Relaxed point defects in CaGaSnN3 (Cc)

Each is one defect in a periodic cell, named by the atoms that it adds and removes. Nearby atoms may have rearranged, and its site needn't be the most stable one. Unless it was free, the lattice is the bulk crystal's, which may come from another functional.

One N vacancy (Ca12Ga12N35Sn12, charge +3), loosely relaxed in r2SCAN:
71
Lattice="10.5965 0 0.0447 0.011 0 -10.8113 5.3038 9.141 -5.3833" pbc="T T T"
N 7.333 8.314 -14.108
N 13.868 8.176 -13.971
N 10.678 7.942 -13.684
Ca 5.38 7.121 -13.468
Sn 8.84 7.094 -13.35
Ga 12.348 7.032 -13.294
N 7.358 3.842 -11.423
N 12.594 6.901 -11.378
N 8.499 0.878 -11.288
N 3.197 3.987 -11.328
N 8.549 7.024 -11.293
Ca 10.623 1.93 -11.052
N 5.382 7.322 -11.036
N 5.349 1.32 -10.889
N 10.657 4.269 -10.867
Ca 5.351 4.948 -10.808
Ca 10.648 8.113 -10.758
Sn 3.441 2.045 -10.698
Ga 7.11 2.099 -10.669
Sn 8.779 5.066 -10.62
Ga 12.375 5.141 -10.585
Sn 14.113 8.015 -10.592
Ga 7.077 8.137 -10.616
N 7.438 2.316 -8.738
N 12.616 5.332 -8.666
N 7.308 8.347 -8.709
N 3.078 2.211 -8.641
N 8.527 5.222 -8.561
N 13.862 8.196 -8.547
N 5.366 4.75 -8.365
N 10.672 7.935 -8.284
Ca 5.298 1.206 -8.191
Ca 10.646 4.247 -8.107
Ca 5.378 7.127 -8.068
Sn 3.472 4.146 -7.924
Ga 7.101 4.066 -7.89
Ga 12.367 7.088 -7.891
Sn 8.805 7.184 -7.928
Ga 2.181 0.789 -7.834
Sn 8.498 0.902 -7.849
N 1.975 0.821 -5.989
N 7.329 3.846 -5.993
N 12.592 6.885 -5.969
N 3.233 3.982 -5.875
N 8.551 7.013 -5.866
N 8.567 0.903 -5.833
N 5.36 1.32 -5.737
N 10.669 4.25 -5.671
N 5.377 7.345 -5.608
Ca 5.361 4.991 -5.331
Sn 8.816 5.041 -5.265
Ca 10.65 8.077 -5.341
Sn 14.091 8.058 -5.252
Sn 3.512 2.038 -5.239
Ga 7.043 2.116 -5.21
Ga 12.354 5.119 -5.214
Ga 7.092 8.158 -5.241
Ca 10.647 1.965 -5.123
N 7.293 2.231 -3.301
N 12.577 5.303 -3.286
N 3.213 2.134 -3.194
N 8.549 5.159 -3.197
N 5.361 4.792 -2.9
N 10.64 1.805 -2.73
Ca 5.325 1.128 -2.577
Sn 3.466 4.11 -2.573
Ca 10.638 4.179 -2.564
Ga 1.796 0.943 -2.54
Sn 8.739 1.011 -2.543
Ga 7.093 4.004 -2.529
N 2.021 0.778 -0.613

One N vacancy (Ca12Ga12N35Sn12, charge -3), loosely relaxed in r2SCAN:
71
Lattice="10.5965 0 0.0447 0.011 0 -10.8113 5.3038 9.141 -5.3833" pbc="T T T"
N 7.274 8.407 -14.09
N 13.922 8.144 -13.921
N 10.696 7.892 -13.781
Ca 5.435 7.109 -13.434
Sn 8.799 7.156 -13.439
Ga 12.369 7.067 -13.293
N 7.408 3.785 -11.484
N 12.576 6.911 -11.352
N 8.497 7.003 -11.409
N 8.507 0.847 -11.263
N 3.27 4.023 -11.268
N 10.677 4.323 -11.147
N 5.316 1.361 -11.034
N 5.402 7.293 -10.989
Ca 10.566 2.033 -10.76
Ca 5.461 4.917 -10.74
Sn 3.442 2.041 -10.646
Ga 7.077 2.081 -10.626
Ga 12.335 5.119 -10.615
Ca 10.568 7.956 -10.581
Sn 14.115 8.038 -10.608
Ga 7.137 8.163 -10.631
Sn 8.787 5.07 -10.451
N 7.221 2.108 -8.687
N 12.516 5.302 -8.663
N 7.462 8.349 -8.71
N 3.179 2.157 -8.582
N 13.962 8.143 -8.532
N 10.598 1.846 -8.288
N 5.368 4.776 -8.293
Ca 5.511 7.136 -8.091
N 10.83 8.116 -8.098
Ca 5.263 1.063 -8.019
Ga 7.209 3.987 -7.974
Sn 3.443 4.132 -7.965
Ca 10.459 4.24 -8.033
Ga 1.715 1.01 -7.932
Sn 8.758 1.001 -7.94
Sn 8.979 7.002 -7.948
Ga 12.427 7.089 -7.873
N 1.941 0.825 -6.001
N 7.287 3.764 -5.981
N 12.68 6.842 -5.95
N 8.514 0.854 -5.871
N 3.226 3.954 -5.887
N 8.617 7.193 -5.762
N 5.306 1.187 -5.566
N 10.652 4.3 -5.554
N 5.422 7.335 -5.635
Ca 5.357 4.963 -5.422
Sn 8.748 5.13 -5.396
Ca 10.737 8.149 -5.447
Ca 10.575 1.975 -5.342
Sn 3.443 1.992 -5.243
Ga 7.052 2.017 -5.211
Ga 12.363 5.108 -5.177
Sn 14.143 8.037 -5.188
Ga 7.099 8.24 -5.208
N 7.349 2.199 -3.306
N 8.47 5.206 -3.306
N 3.173 2.168 -3.186
N 12.578 5.292 -3.243
N 10.639 1.756 -2.898
N 5.361 4.765 -2.948
Ca 10.547 4.148 -2.706
Ca 5.312 1.218 -2.65
Ga 7.126 3.988 -2.56
Ga 1.772 0.944 -2.541
Sn 8.783 0.978 -2.52
Sn 3.463 4.115 -2.533
N 1.928 0.881 -0.595

One N vacancy (Ca12Ga12N35Sn12, charge +1), loosely relaxed in r2SCAN:
71
Lattice="10.5965 0 0.0447 0.011 0 -10.8113 5.3038 9.141 -5.3833" pbc="T T T"
N 7.311 8.311 -14.099
N 13.839 8.263 -13.94
N 10.661 7.889 -13.704
Ca 5.33 7.159 -13.467
Sn 8.811 7.108 -13.343
Ga 12.388 7.089 -13.306
N 7.335 3.839 -11.41
N 12.602 6.892 -11.381
N 8.493 0.89 -11.297
N 3.208 3.967 -11.307
N 8.534 7.016 -11.279
N 5.361 1.296 -10.967
Ca 10.618 1.929 -10.997
N 5.358 7.338 -11.022
N 10.658 4.281 -10.917
Ca 5.345 4.976 -10.792
Sn 3.476 2.014 -10.669
Ca 10.647 8.066 -10.743
Sn 14.082 8.104 -10.652
Ga 7.102 2.091 -10.603
Sn 8.777 5.051 -10.624
Ga 12.378 5.139 -10.588
Ga 7.063 8.146 -10.619
N 7.391 2.252 -8.686
N 12.593 5.298 -8.658
N 7.3 8.34 -8.7
N 3.166 2.156 -8.604
N 8.533 5.195 -8.561
N 13.826 8.21 -8.582
N 5.363 4.795 -8.338
N 10.659 7.907 -8.279
Ca 5.425 1.108 -8.098
Ca 10.634 4.162 -8.082
Ca 5.331 7.161 -8.079
Sn 8.985 1.112 -7.971
Ga 1.999 0.848 -7.872
Ga 7.091 4.005 -7.916
Sn 3.483 4.12 -7.94
Ga 12.371 7.073 -7.895
Sn 8.789 7.158 -7.926
N 1.977 0.813 -5.987
N 7.303 3.854 -5.993
N 12.604 6.889 -5.971
N 8.562 0.937 -5.893
N 3.229 3.969 -5.885
N 8.534 7.01 -5.861
N 5.355 1.272 -5.651
N 10.663 4.267 -5.638
N 5.353 7.364 -5.618
Ca 5.348 5.005 -5.353
Ga 7.086 2.079 -5.252
Sn 8.792 5.035 -5.254
Ca 10.646 8.069 -5.35
Ca 10.626 1.949 -5.17
Sn 3.5 2.017 -5.25
Ga 12.365 5.128 -5.206
Sn 14.068 8.088 -5.189
Ga 7.071 8.159 -5.227
N 7.303 2.246 -3.32
N 12.599 5.318 -3.28
N 3.204 2.133 -3.196
N 8.533 5.162 -3.185
N 5.353 4.809 -2.901
N 10.638 1.801 -2.742
Ca 5.335 1.12 -2.637
Sn 3.465 4.104 -2.56
Ca 10.643 4.188 -2.593
Ga 1.789 0.946 -2.529
Sn 8.731 1.017 -2.543
Ga 7.079 4 -2.523
N 2.021 0.781 -0.6

One N vacancy (Ca12Ga12N35Sn12, charge -1), loosely relaxed in r2SCAN:
71
Lattice="10.5965 0 0.0447 0.011 0 -10.8113 5.3038 9.141 -5.3833" pbc="T T T"
N 7.334 8.356 -14.073
N 13.871 8.153 -13.952
N 10.649 7.852 -13.694
Ca 5.395 7.133 -13.498
Sn 8.781 7.108 -13.299
Ga 12.364 7.057 -13.286
N 7.306 3.755 -11.49
N 3.177 3.998 -11.303
N 12.584 6.911 -11.348
N 8.503 6.927 -11.236
N 5.29 1.306 -11.007
N 5.395 7.317 -11.035
N 10.569 4.351 -10.864
Ca 5.355 4.951 -10.807
Sn 3.426 2.033 -10.652
Ga 7.048 2.029 -10.66
Ca 10.583 1.98 -10.746
Ca 10.615 8.049 -10.652
Ga 12.32 5.149 -10.567
Sn 14.12 8.056 -10.613
Ga 7.109 8.161 -10.595
Sn 8.612 4.961 -10.364
N 7.236 2.066 -8.722
N 7.422 8.357 -8.683
N 3.174 2.166 -8.588
N 12.587 5.333 -8.644
N 13.972 8.187 -8.542
N 10.632 1.793 -8.294
N 5.365 4.794 -8.344
N 10.846 8.147 -8.166
Ca 5.247 1.041 -8.078
Ga 7.074 3.887 -8.1
Ca 10.599 4.179 -8.066
Ca 5.483 7.16 -8.061
Sn 9.01 7.111 -7.969
Ga 1.751 0.973 -7.927
Sn 8.785 0.981 -7.945
Sn 3.46 4.119 -7.948
Ga 12.441 7.125 -7.879
N 7.43 3.847 -6.163
N 2.001 0.8 -6.001
N 12.657 6.872 -5.956
N 8.55 0.876 -5.885
N 3.246 3.981 -5.876
N 8.595 7.102 -5.84
N 5.361 1.295 -5.645
N 10.67 4.322 -5.628
N 5.415 7.317 -5.593
Ca 5.41 4.949 -5.42
Ca 10.697 8.11 -5.407
Sn 3.477 2.008 -5.253
Ca 10.629 1.986 -5.325
Ga 7.114 2.08 -5.3
Sn 8.816 5.119 -5.29
Ga 12.368 5.13 -5.183
Sn 14.13 8.054 -5.213
Ga 7.119 8.194 -5.202
N 7.373 2.258 -3.389
N 3.195 2.153 -3.197
N 8.48 5.188 -3.235
N 12.536 5.282 -3.243
N 5.339 4.774 -2.96
N 10.66 1.82 -2.85
Sn 8.793 1.028 -2.558
Ca 5.348 1.252 -2.644
Ga 7.086 3.989 -2.561
Sn 3.439 4.108 -2.563
Ga 1.779 0.955 -2.528
Ca 10.552 4.172 -2.536
N 1.945 0.831 -0.584
N 8.493 0.863 -0.496

One N vacancy (Ca12Ga12N35Sn12, charge +2, atomic moments summing to 0.6 μB), relaxed in r2SCAN:
71
Lattice="10.5965 0 0.0447 0.011 0 -10.8113 5.3038 9.141 -5.3833" pbc="T T T"
N 7.321 8.306 -14.102
N 13.838 8.234 -13.956
N 10.661 7.904 -13.691
Ca 5.341 7.146 -13.471
Sn 8.823 7.088 -13.345
Ga 12.369 7.066 -13.298
N 7.344 3.843 -11.422
N 12.594 6.892 -11.377
N 3.203 3.976 -11.315
N 8.538 7.016 -11.285
Ca 10.615 1.921 -11.022
N 5.365 7.337 -11.033
N 5.358 1.301 -10.915
N 10.656 4.267 -10.886
Ca 5.346 4.97 -10.806
Ca 10.646 8.093 -10.755
Sn 3.462 2.029 -10.68
Ga 7.108 2.099 -10.641
Sn 8.777 5.056 -10.622
Ga 12.375 5.137 -10.583
Ga 7.067 8.138 -10.615
Sn 14.089 8.068 -10.63
N 7.404 2.298 -8.717
N 12.601 5.309 -8.658
N 7.302 8.344 -8.702
N 3.142 2.179 -8.618
N 8.534 5.211 -8.561
N 13.84 8.203 -8.57
N 5.361 4.782 -8.357
N 10.665 7.923 -8.283
Ca 5.395 1.136 -8.146
Ca 10.636 4.189 -8.101
Ca 5.349 7.151 -8.073
Sn 8.799 1.04 -7.923
Ga 7.092 4.049 -7.905
Sn 3.48 4.132 -7.928
Ga 12.367 7.078 -7.895
Sn 8.797 7.172 -7.927
Ga 2.138 0.801 -7.842
N 1.981 0.816 -5.983
N 7.31 3.855 -5.995
N 12.597 6.885 -5.971
N 8.552 0.922 -5.865
N 3.233 3.977 -5.876
N 8.543 7.01 -5.863
N 5.354 1.298 -5.703
N 10.667 4.254 -5.66
N 5.361 7.36 -5.611
Ca 5.354 5.004 -5.337
Sn 8.805 5.034 -5.263
Ca 10.647 8.066 -5.34
Sn 3.51 2.03 -5.238
Ga 7.06 2.097 -5.238
Ga 12.357 5.122 -5.211
Sn 14.073 8.075 -5.217
Ga 7.082 8.158 -5.234
Ca 10.633 1.953 -5.146
N 7.289 2.236 -3.315
N 12.586 5.313 -3.283
N 3.211 2.134 -3.189
N 8.542 5.152 -3.195
N 5.355 4.807 -2.898
N 10.637 1.803 -2.736
Ca 5.33 1.121 -2.595
Sn 3.463 4.11 -2.565
Ca 10.641 4.182 -2.572
Ga 1.792 0.946 -2.532
Sn 8.731 1.015 -2.55
Ga 7.083 4.001 -2.532
N 2.022 0.78 -0.603
N 8.479 0.883 -0.489

One Ca vacancy (Ca11Ga12N36Sn12, charge -2), relaxed in r2SCAN:
71
Lattice="10.5965 0 0.0447 0.011 0 -10.8113 5.3038 9.141 -5.3833" pbc="T T T"
N 7.333 8.328 -14.111
N 13.841 8.204 -13.982
N 10.676 7.91 -13.706
Ca 5.358 7.216 -13.455
Sn 8.817 7.123 -13.363
Ga 12.377 7.057 -13.316
N 7.302 3.87 -11.399
N 12.635 6.933 -11.387
N 3.226 4.005 -11.313
N 8.523 7.018 -11.302
N 5.306 1.339 -10.953
N 5.37 7.356 -11
N 10.671 4.432 -10.92
Ca 5.337 4.991 -10.75
Sn 3.376 2.029 -10.663
Ca 10.644 8.056 -10.745
Ga 7.073 2.1 -10.618
Sn 8.783 5.062 -10.641
Ga 12.393 5.183 -10.6
Sn 14.094 8.129 -10.597
Ga 7.097 8.177 -10.609
N 7.318 2.254 -8.691
N 12.648 5.318 -8.671
N 7.34 8.321 -8.691
N 3.195 2.155 -8.588
N 8.52 5.176 -8.573
N 13.832 8.233 -8.538
Ca 10.667 4.001 -8.317
N 5.37 4.817 -8.286
N 10.671 7.898 -8.27
Ca 5.325 1.128 -8.093
Ca 5.354 7.193 -8.081
Sn 8.791 1.031 -7.964
N 10.665 1.726 -7.953
Ga 1.788 0.941 -7.93
Ga 7.1 4.007 -7.893
Sn 3.481 4.101 -7.923
Sn 8.803 7.127 -7.902
Ga 12.386 7.062 -7.87
N 2.084 0.773 -6.004
N 7.33 3.848 -5.965
N 8.473 0.907 -5.893
N 3.245 3.973 -5.856
N 12.622 6.889 -5.946
N 10.686 4.331 -5.759
N 8.54 6.993 -5.839
N 5.366 1.281 -5.619
N 5.368 7.333 -5.632
Ca 10.646 1.966 -5.49
Ca 5.367 5.007 -5.367
Ca 10.654 8.101 -5.353
Sn 3.496 2.002 -5.224
Ga 7.085 2.077 -5.196
Sn 8.852 5.021 -5.239
Ga 12.342 5.123 -5.2
Sn 14.11 8.126 -5.237
Ga 7.06 8.2 -5.23
N 7.32 2.247 -3.271
N 12.538 5.263 -3.25
N 3.24 2.139 -3.166
N 8.606 5.133 -3.155
N 10.67 1.697 -3.087
N 5.37 4.855 -2.911
Ca 5.354 1.109 -2.585
Sn 3.482 4.114 -2.564
Ga 1.747 0.957 -2.527
Sn 8.833 1.064 -2.487
Ga 7.096 4.017 -2.519
Ca 10.671 3.964 -2.423
N 2.075 0.733 -0.669
N 8.359 0.863 -0.51

One Ca vacancy (Ca11Ga12N36Sn12, charge -1, atomic moments summing to 0.7 μB), loosely relaxed in r2SCAN:
71
Lattice="10.5965 0 0.0447 0.011 0 -10.8113 5.3038 9.141 -5.3833" pbc="T T T"
N 7.333 8.326 -14.107
N 13.849 8.198 -13.98
N 10.679 7.911 -13.705
Sn 8.824 7.123 -13.355
Ca 5.36 7.2 -13.446
Ga 12.377 7.052 -13.317
N 7.298 3.868 -11.402
N 12.639 6.933 -11.39
N 3.218 4.006 -11.318
N 8.524 7.023 -11.296
N 5.298 1.323 -10.964
N 5.374 7.36 -10.995
N 10.668 4.425 -10.904
Ca 5.334 4.996 -10.752
Sn 3.396 2.056 -10.65
Ca 10.65 8.051 -10.742
Ga 7.07 2.107 -10.621
Sn 8.777 5.062 -10.641
Ga 12.389 5.186 -10.597
Sn 14.097 8.126 -10.598
Ga 7.096 8.176 -10.608
N 7.314 2.257 -8.696
N 12.649 5.319 -8.671
N 7.343 8.33 -8.684
N 3.188 2.153 -8.587
N 8.515 5.179 -8.573
N 13.835 8.237 -8.541
Ca 10.666 4.029 -8.307
N 5.365 4.808 -8.291
N 10.676 7.896 -8.266
Ca 5.324 1.125 -8.09
Ca 5.353 7.182 -8.09
Sn 8.76 1.019 -7.965
N 10.667 1.705 -7.986
Ga 1.811 0.928 -7.92
Ga 7.094 4.011 -7.894
Sn 3.477 4.105 -7.918
Sn 8.81 7.126 -7.911
Ga 12.393 7.064 -7.872
N 2.064 0.784 -5.994
N 7.329 3.854 -5.969
N 12.633 6.879 -5.95
N 8.497 0.917 -5.894
N 3.241 3.966 -5.854
N 10.678 4.331 -5.763
N 8.545 7.009 -5.844
N 5.372 1.278 -5.62
N 5.367 7.341 -5.642
Ca 10.646 1.977 -5.461
Ca 5.362 5.006 -5.366
Ca 10.675 8.085 -5.351
Sn 3.504 2.001 -5.224
Ga 7.088 2.086 -5.202
Sn 8.846 5.027 -5.237
Ga 12.342 5.117 -5.2
Sn 14.108 8.12 -5.236
Ga 7.059 8.167 -5.218
N 7.33 2.254 -3.281
N 12.535 5.261 -3.254
N 3.243 2.13 -3.161
N 8.599 5.142 -3.156
N 10.666 1.712 -3.067
N 5.366 4.848 -2.914
Ga 1.747 0.965 -2.553
Ca 5.371 1.107 -2.602
Sn 3.478 4.114 -2.57
Sn 8.821 1.063 -2.489
Ga 7.094 4.02 -2.522
Ca 10.661 3.984 -2.412
N 2.078 0.73 -0.667
N 8.341 0.856 -0.514

One Ga vacancy (Ca12Ga11N36Sn12, charge -3), loosely relaxed in r2SCAN:
71
Lattice="10.5965 0 0.0447 0.011 0 -10.8113 5.3038 9.141 -5.3833" pbc="T T T"
N 7.275 8.306 -14.092
N 13.855 8.338 -13.992
N 10.644 7.752 -13.76
Ca 5.288 7.188 -13.423
Sn 8.761 7.102 -13.336
Ga 12.446 7.089 -13.299
Ca 10.745 4.278 -13.171
N 3.326 3.781 -11.377
N 6.978 3.868 -11.381
N 12.672 7.09 -11.449
N 8.585 1.034 -11.294
N 8.468 6.986 -11.284
N 5.347 7.409 -10.981
N 5.442 1.053 -10.942
N 10.341 4.187 -10.901
Ca 10.742 1.982 -10.754
Sn 3.588 1.921 -10.685
Sn 8.55 4.984 -10.652
Ca 5.057 5.071 -10.659
Ca 10.699 7.793 -10.672
Ga 7.049 2.082 -10.622
Ga 7.072 8.185 -10.624
Sn 14.07 8.208 -10.626
N 7.319 2.268 -8.685
N 7.294 8.346 -8.69
N 3.326 2.058 -8.596
N 8.415 5.206 -8.574
N 12.706 5.349 -8.609
N 13.816 8.339 -8.544
Ca 10.712 4.292 -8.426
N 10.743 1.839 -8.304
N 5.335 4.831 -8.221
N 10.648 7.797 -8.202
Ca 5.421 0.954 -8.093
Ca 5.292 7.2 -8.109
Ga 1.826 0.957 -7.954
Sn 3.439 4.061 -7.961
Sn 8.857 1.145 -7.92
Ga 7.043 4.016 -7.883
Ga 12.444 7.034 -7.863
Sn 8.735 7.115 -7.901
N 2.05 0.79 -6.026
N 7.266 3.849 -5.951
N 3.239 3.887 -5.869
N 12.689 6.928 -5.925
N 8.671 1.088 -5.838
N 8.46 6.951 -5.843
N 10.675 4.446 -5.735
N 5.341 7.427 -5.681
N 5.437 1.118 -5.621
Ca 10.778 2.128 -5.386
Ca 5.294 5.065 -5.449
Ca 10.632 7.877 -5.367
Sn 3.579 1.929 -5.275
Ga 7.088 2.072 -5.209
Sn 8.79 4.996 -5.204
Ga 12.413 5.134 -5.205
Ga 7.06 8.159 -5.216
Sn 14.096 8.207 -5.227
N 7.277 2.265 -3.272
N 12.671 5.308 -3.285
N 3.319 2.058 -3.225
N 5.334 4.884 -3.052
N 8.532 5.114 -3.124
N 10.733 1.896 -2.885
Ca 5.399 0.991 -2.615
Sn 3.515 4.045 -2.558
Ga 1.824 0.979 -2.545
Sn 8.84 1.157 -2.547
Ga 6.976 4.035 -2.518
N 2.074 0.74 -0.627

One Ga vacancy (Ca12Ga11N36Sn12, charge -2, atomic moments summing to 0.7 μB), loosely relaxed in r2SCAN:
71
Lattice="10.5965 0 0.0447 0.011 0 -10.8113 5.3038 9.141 -5.3833" pbc="T T T"
N 7.295 8.303 -14.099
N 13.831 8.302 -13.992
N 10.658 7.758 -13.74
Ca 5.304 7.194 -13.442
Sn 8.773 7.094 -13.342
Ga 12.436 7.066 -13.264
Ca 10.739 4.255 -13.143
N 7.045 3.853 -11.395
N 12.665 7.052 -11.394
N 8.576 0.997 -11.294
N 3.353 3.818 -11.315
N 8.48 6.983 -11.29
N 5.362 7.419 -10.995
N 5.444 1.065 -10.945
N 10.391 4.175 -10.842
Sn 3.588 1.921 -10.695
Ca 10.732 1.952 -10.747
Ca 5.165 5.076 -10.705
Ca 10.678 7.86 -10.701
Ga 7.063 2.075 -10.625
Sn 8.594 4.989 -10.65
Ga 7.087 8.19 -10.631
Sn 14.085 8.207 -10.643
N 7.317 2.274 -8.689
N 7.316 8.367 -8.703
N 3.307 2.042 -8.611
N 8.391 5.226 -8.578
N 13.842 8.324 -8.556
N 12.63 5.331 -8.485
Ca 10.591 4.203 -8.357
N 10.722 1.796 -8.303
N 5.324 4.854 -8.254
N 10.643 7.84 -8.228
Ca 5.416 0.96 -8.105
Ca 5.335 7.224 -8.107
Ga 1.814 0.94 -7.95
Sn 3.492 4.005 -7.982
Sn 8.832 1.115 -7.929
Ga 7.033 4.02 -7.888
Sn 8.742 7.133 -7.907
Ga 12.421 7.134 -7.889
N 2.046 0.798 -6.026
N 7.256 3.863 -5.959
N 12.693 6.89 -5.974
N 8.645 1.076 -5.85
N 3.206 3.905 -5.915
N 10.669 4.432 -5.759
N 8.484 6.966 -5.849
N 5.353 7.416 -5.672
N 5.417 1.159 -5.636
Ca 10.754 2.105 -5.382
Ca 5.283 5.061 -5.429
Ca 10.644 7.891 -5.353
Sn 3.561 1.949 -5.276
Ga 7.079 2.083 -5.217
Sn 8.788 5.006 -5.215
Ga 12.391 5.121 -5.191
Ga 7.075 8.163 -5.221
Sn 14.099 8.175 -5.229
N 7.279 2.258 -3.283
N 12.658 5.298 -3.273
N 3.297 2.105 -3.226
N 8.551 5.109 -3.137
N 5.341 4.878 -3.028
N 10.72 1.889 -2.889
Ga 1.819 0.993 -2.553
Ca 5.375 1.035 -2.616
Sn 8.833 1.152 -2.544
Ga 7 4.029 -2.527
Sn 3.513 4.07 -2.514
N 2.077 0.747 -0.638

One Sn vacancy (Ca12Ga12N36Sn11, charge -4), relaxed in r2SCAN:
71
Lattice="10.5965 0 0.0447 0.011 0 -10.8113 5.3038 9.141 -5.3833" pbc="T T T"
N 7.326 8.415 -14.087
N 13.83 8.188 -13.958
N 10.641 7.757 -13.672
Ca 5.381 7.23 -13.438
Ga 12.379 7.006 -13.295
Sn 8.706 7.057 -13.288
Ca 10.491 4.251 -13.158
N 7.363 3.67 -11.538
N 12.658 6.869 -11.382
N 3.597 4.047 -11.251
N 8.427 7.113 -11.281
N 5.358 7.441 -11.013
N 5.301 1.11 -10.885
N 10.992 4.149 -10.902
Ca 10.547 1.982 -10.793
Ca 5.812 5.091 -10.75
Ga 7.026 2.071 -10.665
Ca 10.553 7.824 -10.749
Ga 7.088 8.28 -10.661
Sn 3.498 2.062 -10.644
Ga 12.569 5.067 -10.619
Sn 14.072 8.099 -10.611
N 7.233 2.198 -8.697
N 12.737 5.347 -8.674
N 7.31 8.426 -8.705
N 3.218 2.177 -8.573
Ca 10.616 4.211 -8.474
N 13.844 8.236 -8.539
N 10.603 1.77 -8.346
N 5.419 4.868 -8.292
N 10.678 7.852 -8.275
Ca 5.277 0.974 -8.117
Ca 5.369 7.219 -8.096
Sn 8.745 1.038 -7.954
Sn 8.758 7.146 -7.955
Ga 1.736 1.031 -7.926
Ga 7.089 3.966 -7.877
Sn 3.545 4.129 -7.93
N 8.584 5.142 -7.939
Ga 12.401 7.049 -7.875
N 1.895 0.966 -5.982
N 8.492 0.903 -5.892
N 7.212 3.733 -5.939
N 3.316 3.987 -5.851
N 12.651 6.839 -5.95
N 8.529 7.151 -5.855
N 5.291 1.116 -5.659
N 10.691 4.351 -5.715
N 5.397 7.424 -5.651
Sn 8.769 5.066 -5.524
Ca 5.407 5.066 -5.366
Ca 10.537 2.087 -5.333
Ca 10.648 7.93 -5.286
Sn 3.493 2.003 -5.242
Ga 6.982 1.984 -5.232
Ga 12.368 5.069 -5.177
Sn 14.096 8.066 -5.21
Ga 7.104 8.268 -5.198
N 8.462 5.175 -3.366
N 7.214 2.151 -3.333
N 3.265 2.157 -3.161
N 12.572 5.223 -3.228
N 5.388 4.907 -2.995
N 10.607 1.851 -2.861
Ca 5.312 1.031 -2.551
Ga 7.096 3.972 -2.561
Ga 1.753 1.045 -2.523
Sn 8.732 1.069 -2.519
Sn 3.558 4.136 -2.523
N 1.976 0.903 -0.598
N 8.443 0.835 -0.477

One Sn vacancy (Ca12Ga12N36Sn11, charge -3, atomic moments summing to 0.7 μB), loosely relaxed in r2SCAN:
71
Lattice="10.5965 0 0.0447 0.011 0 -10.8113 5.3038 9.141 -5.3833" pbc="T T T"
N 7.335 8.403 -14.087
N 13.808 8.226 -13.956
N 10.626 7.756 -13.667
Ca 5.364 7.267 -13.439
Sn 8.702 7.039 -13.286
Ga 12.376 7.027 -13.29
N 7.176 3.654 -11.549
N 12.635 6.878 -11.376
N 8.496 0.887 -11.274
N 8.369 7.01 -11.283
N 3.57 4.049 -11.249
N 5.345 1.133 -10.972
N 5.336 7.488 -11.012
N 10.944 4.15 -10.948
Ca 10.627 1.943 -10.789
Sn 3.545 2.057 -10.658
Ca 5.692 5.178 -10.718
Ca 10.509 7.774 -10.738
Ga 7.098 8.263 -10.665
Ga 7.039 2.009 -10.616
Ga 12.527 5.068 -10.63
Sn 14.042 8.121 -10.604
N 7.23 2.212 -8.685
N 12.707 5.335 -8.682
N 7.331 8.411 -8.709
N 3.256 2.163 -8.586
N 13.809 8.246 -8.533
Ca 10.612 4.194 -8.449
N 10.627 1.773 -8.323
N 5.404 4.915 -8.296
N 10.654 7.81 -8.28
Ca 5.353 7.274 -8.077
Ca 5.29 0.961 -8.039
Sn 3.543 4.132 -7.951
N 8.578 5.113 -7.951
Ga 1.768 1.022 -7.927
Sn 8.757 1.062 -7.941
Ga 7.053 3.988 -7.864
Ga 12.383 7.041 -7.876
Sn 8.745 7.115 -7.936
N 1.944 0.943 -5.99
N 12.647 6.86 -5.951
N 8.489 0.929 -5.884
N 7.182 3.758 -5.919
N 3.317 3.987 -5.875
N 8.516 7.109 -5.839
N 10.709 4.325 -5.664
N 5.3 1.098 -5.592
N 5.387 7.452 -5.638
Sn 8.786 5.037 -5.516
Ca 5.372 5.1 -5.365
Ca 10.578 2.043 -5.346
Ca 10.632 7.939 -5.295
Sn 3.503 2.015 -5.242
Ga 6.987 2 -5.216
Ga 12.389 5.085 -5.183
Sn 14.087 8.092 -5.203
Ga 7.114 8.259 -5.192
N 7.233 2.18 -3.308
N 8.51 5.146 -3.345
N 3.261 2.172 -3.166
N 12.638 5.263 -3.244
N 5.411 4.924 -2.969
N 10.626 1.814 -2.874
Ca 5.309 0.995 -2.651
Ga 7.11 4.011 -2.634
Ga 1.777 1.028 -2.527
Sn 8.746 1.07 -2.52
Sn 3.578 4.14 -2.518
Ca 10.589 4.223 -2.458
N 2.039 0.88 -0.608
